Relaxed structures from a DFT study of pyrrole adsorbed on bare monoclinic WO3(001)

They can include metastable forms and reference structures, such as a clean host or a free molecule. Learned potentials proposed many of the starting structures, and made any amorphous part.

A slab (C4H5NO96W32), relaxed in r2SCAN+rVV10 with the first 64 atoms held:
138
Lattice="10.4162 0 0 -0.0416 10.4161 0 0 0 37" pbc="T T F"
O 4.424 1.112 5
O 9.318 1.441 5.007
O 9.612 6.32 5
O 4.089 6.649 5.007
W 4.149 1.048 6.661
W 9.277 1.123 6.662
O 8.126 4.812 6.746
O 2.88 4.854 6.699
W 4.048 6.331 6.662
W 9.336 6.256 6.661
O 2.897 10.02 6.746
O 8.067 10.062 6.699
O 2.665 2.281 6.782
O 5.561 5.127 6.781
O 7.852 7.489 6.782
O 0.332 10.335 6.781
O 7.856 2.3 7.171
O 0.109 2.528 7.24
O 5.28 2.561 7.194
O 0.368 5.108 7.168
O 2.628 7.508 7.171
O 5.297 7.737 7.24
O 0.051 7.769 7.194
O 5.555 10.316 7.168
W 1.564 3.659 7.407
W 6.673 3.763 7.408
W 6.751 8.867 7.407
W 1.444 8.971 7.408
O 9.296 0.739 8.964
O 3.805 1.02 8.976
O 4.067 5.947 8.964
O 8.992 6.228 8.976
O 1.916 3.687 9.095
O 6.723 4.072 9.104
O 7.103 8.895 9.095
O 1.494 9.28 9.104
W 4.215 0.994 10.665
W 9.344 1.102 10.664
O 0.459 2.131 10.727
O 5.624 2.179 10.667
O 8.207 2.538 10.728
O 0.05 4.708 10.725
W 9.402 6.202 10.665
W 4.115 6.31 10.664
O 5.646 7.339 10.727
O 0.395 7.387 10.667
O 2.978 7.746 10.728
O 5.237 9.916 10.725
O 3.039 2.491 11.233
O 5.211 4.751 11.222
O 2.626 5.152 11.223
O 8.226 7.699 11.233
O -0.018 9.959 11.222
O 7.813 10.36 11.223
W 1.601 3.622 11.293
W 6.707 3.693 11.293
O 7.883 5.107 11.284
W 6.788 8.83 11.293
W 1.478 8.902 11.293
O 2.654 10.315 11.284
O 4.554 1.029 12.857
O 9.432 1.367 12.868
O 9.741 6.237 12.857
O 4.203 6.575 12.868
O 6.742 3.253 12.977
O 1.2 3.588 12.987
O 1.51 8.457 12.975
O 6.392 8.789 12.988
W 9.465 0.913 14.548
W 4.151 0.987 14.548
O 3.07 4.715 14.548
W 4.237 6.124 14.549
O 8.252 9.923 14.54
O 2.72 2.133 14.596
O 8.33 4.671 14.624
O 5.748 5.085 14.62
W 9.351 6.192 14.562
O 7.92 7.333 14.648
O 3.093 9.877 14.599
O 0.516 10.29 14.614
O 7.971 2.081 15.116
O 5.297 2.494 15.121
O 0.501 5.124 15.106
O 2.745 7.292 15.117
O 0.074 7.699 15.128
O 5.673 10.336 15.098
O 0.136 2.439 15.187
W 6.825 3.51 15.177
W 1.543 3.613 15.172
O 5.321 7.65 15.181
W 1.599 8.719 15.178
W 6.723 8.829 15.171
O 9.455 0.511 16.717
O 3.817 0.927 16.711
O 4.222 5.744 16.733
O 9.103 6.104 16.807
O 1.973 3.599 16.861
O 6.885 3.884 16.876
O 7.118 8.845 16.863
O 1.66 9.1 16.876
W 9.523 0.844 18.408
W 4.2 0.979 18.394
W 4.286 6.052 18.43
O 5.68 2.071 18.516
W 9.402 6.188 18.52
O 0.523 2.02 18.591
O 8.363 2.331 18.643
O 0.451 7.308 18.607
O 5.66 7.258 18.646
O 0.176 4.672 18.654
O 3.102 7.533 18.669
O 5.322 9.923 18.653
O 3.139 2.361 19.032
O 5.377 4.673 19.047
O 8.251 7.589 18.955
W 6.916 3.483 19.138
W 1.614 3.568 19.131
O 2.812 5.026 19.112
W 6.789 8.808 19.144
O 0.142 9.892 19.07
O 2.832 10.212 19.126
O 7.995 10.254 19.086
O 8.044 4.968 19.152
W 1.7 8.716 19.166
O 6.84 3.092 20.783
O 1.326 3.44 20.801
O 1.675 8.414 20.829
O 6.533 8.737 20.814
H 0.703 6.082 21.005
C 10.077 6.054 21.276
H 9.391 8.139 21.383
C 9.217 7.099 21.605
H 9.975 4.007 21.758
N 9.525 4.907 21.806
C 8.115 6.551 22.286
C 8.344 5.192 22.4
H 7.252 7.082 22.647
H 7.735 4.414 22.828

A slab (C4H5NO96W32), relaxed in r2SCAN+rVV10 with the first 64 atoms held:
138
Lattice="10.4162 0 0 -0.0416 10.4161 0 0 0 37" pbc="T T F"
O 4.424 1.112 5
O 9.318 1.441 5.007
O 9.612 6.32 5
O 4.089 6.649 5.007
W 4.149 1.048 6.661
W 9.277 1.123 6.662
O 8.126 4.812 6.746
O 2.88 4.854 6.699
W 4.048 6.331 6.662
W 9.336 6.256 6.661
O 2.897 10.02 6.746
O 8.067 10.062 6.699
O 2.665 2.281 6.782
O 5.561 5.127 6.781
O 7.852 7.489 6.782
O 0.332 10.335 6.781
O 7.856 2.3 7.171
O 0.109 2.528 7.24
O 5.28 2.561 7.194
O 0.368 5.108 7.168
O 2.628 7.508 7.171
O 5.297 7.737 7.24
O 0.051 7.769 7.194
O 5.555 10.316 7.168
W 1.564 3.659 7.407
W 6.673 3.763 7.408
W 6.751 8.867 7.407
W 1.444 8.971 7.408
O 9.296 0.739 8.964
O 3.805 1.02 8.976
O 4.067 5.947 8.964
O 8.992 6.228 8.976
O 1.916 3.687 9.095
O 6.723 4.072 9.104
O 7.103 8.895 9.095
O 1.494 9.28 9.104
W 4.215 0.994 10.665
W 9.344 1.102 10.664
O 0.459 2.131 10.727
O 5.624 2.179 10.667
O 8.207 2.538 10.728
O 0.05 4.708 10.725
W 9.402 6.202 10.665
W 4.115 6.31 10.664
O 5.646 7.339 10.727
O 0.395 7.387 10.667
O 2.978 7.746 10.728
O 5.237 9.916 10.725
O 3.039 2.491 11.233
O 5.211 4.751 11.222
O 2.626 5.152 11.223
O 8.226 7.699 11.233
O -0.018 9.959 11.222
O 7.813 10.36 11.223
W 1.601 3.622 11.293
W 6.707 3.693 11.293
O 7.883 5.107 11.284
W 6.788 8.83 11.293
W 1.478 8.902 11.293
O 2.654 10.315 11.284
O 4.554 1.029 12.857
O 9.432 1.367 12.868
O 9.741 6.237 12.857
O 4.203 6.575 12.868
O 6.747 3.256 12.978
O 1.2 3.59 12.987
O 1.51 8.462 12.977
O 6.394 8.793 12.989
W 9.464 0.918 14.549
W 4.152 0.99 14.548
O 3.069 4.715 14.548
W 4.235 6.127 14.549
O 2.717 2.129 14.599
O 8.33 4.681 14.649
O 5.744 5.087 14.62
W 9.353 6.202 14.562
O 7.918 7.337 14.63
O 3.095 9.875 14.603
O 8.253 9.926 14.551
O 0.517 10.297 14.62
O 7.969 2.085 15.111
O 5.293 2.492 15.102
O 0.499 5.13 15.112
O 2.74 7.294 15.116
O 0.074 7.709 15.119
O 5.675 10.332 15.116
O 0.131 2.445 15.184
W 6.821 3.512 15.171
W 1.541 3.618 15.174
O 5.321 7.65 15.183
W 1.601 8.727 15.178
W 6.727 8.827 15.18
O 9.449 0.536 16.724
O 3.827 0.933 16.712
O 4.209 5.755 16.73
O 9.107 6.168 16.811
O 1.968 3.601 16.861
O 6.843 3.858 16.873
O 7.147 8.806 16.869
O 1.658 9.105 16.879
W 4.209 0.937 18.395
W 9.502 0.865 18.417
W 4.268 6.065 18.427
W 9.418 6.156 18.522
O 0.499 2.043 18.617
O 5.664 2.059 18.586
O 5.671 7.244 18.643
O 0.452 7.325 18.608
O 5.335 9.901 18.59
O 8.331 2.322 18.658
O 0.168 4.684 18.666
O 3.106 7.558 18.671
O 3.133 2.358 19.03
O 8.001 4.965 19.033
W 6.877 3.494 19.141
O 5.337 4.673 19.053
O 2.791 5.05 19.105
O 8.27 7.554 19.096
O 0.145 9.914 19.074
O 2.831 10.22 19.129
O 7.997 10.233 19.088
W 1.643 3.549 19.155
W 1.677 8.723 19.154
W 6.811 8.772 19.156
O 6.87 3.199 20.808
O 1.363 3.455 20.82
O 1.658 8.439 20.826
O 6.454 8.776 20.808
H 0.744 6.112 21.035
C 10.122 6.197 21.312
H 9.299 4.164 21.377
C 9.189 5.211 21.607
H 10.149 8.24 21.828
N 9.642 7.371 21.852
C 8.113 5.821 22.278
C 8.432 7.157 22.422
H 7.21 5.342 22.617
H 7.87 7.967 22.855

A slab (C4H5NO96W32), relaxed in r2SCAN+rVV10 with the first 64 atoms held:
138
Lattice="10.4162 0 0 -0.0416 10.4161 0 0 0 37" pbc="T T F"
O 4.424 1.112 5
O 9.318 1.441 5.007
O 9.612 6.32 5
O 4.089 6.649 5.007
W 4.149 1.048 6.661
W 9.277 1.123 6.662
O 8.126 4.812 6.746
O 2.88 4.854 6.699
W 4.048 6.331 6.662
W 9.336 6.256 6.661
O 2.897 10.02 6.746
O 8.067 10.062 6.699
O 2.665 2.281 6.782
O 5.561 5.127 6.781
O 7.852 7.489 6.782
O 0.332 10.335 6.781
O 7.856 2.3 7.171
O 0.109 2.528 7.24
O 5.28 2.561 7.194
O 0.368 5.108 7.168
O 2.628 7.508 7.171
O 5.297 7.737 7.24
O 0.051 7.769 7.194
O 5.555 10.316 7.168
W 1.564 3.659 7.407
W 6.673 3.763 7.408
W 6.751 8.867 7.407
W 1.444 8.971 7.408
O 9.296 0.739 8.964
O 3.805 1.02 8.976
O 4.067 5.947 8.964
O 8.992 6.228 8.976
O 1.916 3.687 9.095
O 6.723 4.072 9.104
O 7.103 8.895 9.095
O 1.494 9.28 9.104
W 4.215 0.994 10.665
W 9.344 1.102 10.664
O 0.459 2.131 10.727
O 5.624 2.179 10.667
O 8.207 2.538 10.728
O 0.05 4.708 10.725
W 9.402 6.202 10.665
W 4.115 6.31 10.664
O 5.646 7.339 10.727
O 0.395 7.387 10.667
O 2.978 7.746 10.728
O 5.237 9.916 10.725
O 3.039 2.491 11.233
O 5.211 4.751 11.222
O 2.626 5.152 11.223
O 8.226 7.699 11.233
O -0.018 9.959 11.222
O 7.813 10.36 11.223
W 1.601 3.622 11.293
W 6.707 3.693 11.293
O 7.883 5.107 11.284
W 6.788 8.83 11.293
W 1.478 8.902 11.293
O 2.654 10.315 11.284
O 4.554 1.029 12.857
O 9.432 1.367 12.868
O 9.741 6.237 12.857
O 4.203 6.575 12.868
O 6.736 3.25 12.976
O 1.198 3.591 12.986
O 1.5 8.463 12.978
O 6.391 8.802 12.989
W 4.141 0.985 14.547
O 3.063 4.712 14.538
W 4.232 6.124 14.547
W 9.333 6.195 14.549
W 9.459 0.931 14.561
O 2.715 2.131 14.605
O 8.319 4.673 14.61
O 5.744 5.083 14.605
O 7.91 7.345 14.609
O 3.084 9.877 14.593
O 8.247 9.937 14.572
O 0.501 10.296 14.653
O 7.961 2.094 15.112
O 5.288 2.491 15.125
O 0.487 5.132 15.114
O 2.736 7.286 15.098
O 0.063 7.699 15.131
O 5.662 10.331 15.121
O 0.128 2.453 15.178
W 6.809 3.515 15.175
W 1.537 3.627 15.175
O 5.32 7.646 15.181
W 1.59 8.715 15.172
W 6.721 8.832 15.178
O 3.804 0.92 16.727
O 4.218 5.718 16.699
O 9.016 6.124 16.741
O 9.423 0.615 16.798
O 1.952 3.609 16.864
O 6.862 3.897 16.875
O 7.14 8.808 16.866
O 1.687 9.073 16.871
W 4.181 0.955 18.41
W 4.289 6.051 18.392
W 9.376 6.165 18.427
W 9.525 0.852 18.518
O 5.629 2.085 18.556
O 8.288 2.341 18.645
O 5.685 7.245 18.572
O 0.44 7.254 18.569
O 3.121 7.531 18.636
O 5.328 9.915 18.635
O 0.497 2.059 18.658
O 0.13 4.692 18.691
O 5.356 4.689 19.043
O 0.162 9.834 18.96
O 3.094 2.343 19.054
W 6.901 3.489 19.132
O 2.803 5.043 19.069
O 8.038 4.983 19.15
O 8.291 7.548 19.059
W 1.692 8.678 19.136
W 6.789 8.775 19.145
O 7.979 10.21 19.108
W 1.621 3.587 19.169
O 2.824 10.186 19.152
O 6.811 3.155 20.796
O 1.374 3.536 20.84
O 1.638 8.35 20.793
O 6.438 8.676 20.797
H 9.461 2.565 21.038
H 1.077 0.788 21.317
C 9.422 1.523 21.307
C 0.041 0.633 21.576
H 7.389 1.45 21.842
N 8.284 0.989 21.87
C 9.868 9.946 22.259
C 8.522 10.205 22.429
H -0.025 9.064 22.585
H 7.746 9.606 22.876

A slab (C4H5NO96W32), relaxed in r2SCAN+rVV10 with the first 64 atoms held:
138
Lattice="10.4162 0 0 -0.0416 10.4161 0 0 0 37" pbc="T T F"
O 4.424 1.112 5
O 9.318 1.441 5.007
O 9.612 6.32 5
O 4.089 6.649 5.007
W 4.149 1.048 6.661
W 9.277 1.123 6.662
O 8.126 4.812 6.746
O 2.88 4.854 6.699
W 4.048 6.331 6.662
W 9.336 6.256 6.661
O 2.897 10.02 6.746
O 8.067 10.062 6.699
O 2.665 2.281 6.782
O 5.561 5.127 6.781
O 7.852 7.489 6.782
O 0.332 10.335 6.781
O 7.856 2.3 7.171
O 0.109 2.528 7.24
O 5.28 2.561 7.194
O 0.368 5.108 7.168
O 2.628 7.508 7.171
O 5.297 7.737 7.24
O 0.051 7.769 7.194
O 5.555 10.316 7.168
W 1.564 3.659 7.407
W 6.673 3.763 7.408
W 6.751 8.867 7.407
W 1.444 8.971 7.408
O 9.296 0.739 8.964
O 3.805 1.02 8.976
O 4.067 5.947 8.964
O 8.992 6.228 8.976
O 1.916 3.687 9.095
O 6.723 4.072 9.104
O 7.103 8.895 9.095
O 1.494 9.28 9.104
W 4.215 0.994 10.665
W 9.344 1.102 10.664
O 0.459 2.131 10.727
O 5.624 2.179 10.667
O 8.207 2.538 10.728
O 0.05 4.708 10.725
W 9.402 6.202 10.665
W 4.115 6.31 10.664
O 5.646 7.339 10.727
O 0.395 7.387 10.667
O 2.978 7.746 10.728
O 5.237 9.916 10.725
O 3.039 2.491 11.233
O 5.211 4.751 11.222
O 2.626 5.152 11.223
O 8.226 7.699 11.233
O -0.018 9.959 11.222
O 7.813 10.36 11.223
W 1.601 3.622 11.293
W 6.707 3.693 11.293
O 7.883 5.107 11.284
W 6.788 8.83 11.293
W 1.478 8.902 11.293
O 2.654 10.315 11.284
O 4.554 1.029 12.857
O 9.432 1.367 12.868
O 9.741 6.237 12.857
O 4.203 6.575 12.868
O 6.737 3.25 12.976
O 1.21 3.58 12.99
O 1.513 8.463 12.978
O 6.388 8.795 12.987
W 9.464 0.916 14.549
O 3.068 4.715 14.549
W 4.236 6.125 14.549
W 9.34 6.192 14.548
O 8.258 9.922 14.545
W 4.168 0.982 14.561
O 8.322 4.667 14.599
O 5.745 5.085 14.619
O 7.908 7.338 14.602
O 3.102 9.88 14.628
O 0.518 10.294 14.621
O 2.735 2.124 14.654
O 7.972 2.084 15.115
O 5.302 2.492 15.127
O 0.489 5.126 15.095
O 2.741 7.29 15.114
O 0.067 7.7 15.121
O 5.69 10.334 15.105
O 0.135 2.442 15.181
W 6.825 3.513 15.18
W 1.539 3.618 15.173
O 5.321 7.65 15.186
W 1.593 8.719 15.176
W 6.732 8.82 15.174
O 9.443 0.539 16.726
O 4.231 5.736 16.727
O 9.016 6.12 16.71
O 3.927 0.893 16.815
O 1.929 3.634 16.869
O 6.884 3.889 16.879
O 7.157 8.808 16.861
O 1.65 9.09 16.875
W 9.508 0.847 18.423
W 4.292 6.061 18.42
W 9.398 6.166 18.393
W 4.233 0.943 18.523
O 0.45 7.274 18.521
O 0.468 2.049 18.637
O 5.673 2.096 18.631
O 5.706 7.234 18.62
O 8.325 2.332 18.671
O 0.138 4.703 18.652
O 3.127 7.543 18.656
O 5.357 9.874 18.681
O 3.063 2.371 18.967
O 8.334 7.566 19.026
O 0.132 9.881 19.04
W 1.623 3.581 19.135
O 5.365 4.684 19.077
O 2.803 5.046 19.086
O 8.054 5.009 19.126
W 1.677 8.693 19.141
O 2.795 10.186 19.145
O 7.991 10.245 19.107
W 6.924 3.508 19.173
W 6.827 8.761 19.157
O 6.907 3.215 20.837
O 1.356 3.503 20.812
O 1.588 8.321 20.787
O 6.581 8.643 20.824
H 5.958 0.761 21.133
H 4.342 2.932 21.332
C 4.916 0.763 21.407
C 4.132 1.899 21.55
C 4.125 10.088 21.939
H 4.445 9.063 22.006
N 2.958 1.521 22.119
H 2.171 2.14 22.232
C 2.962 0.172 22.357
H 2.062 10.096 22.78
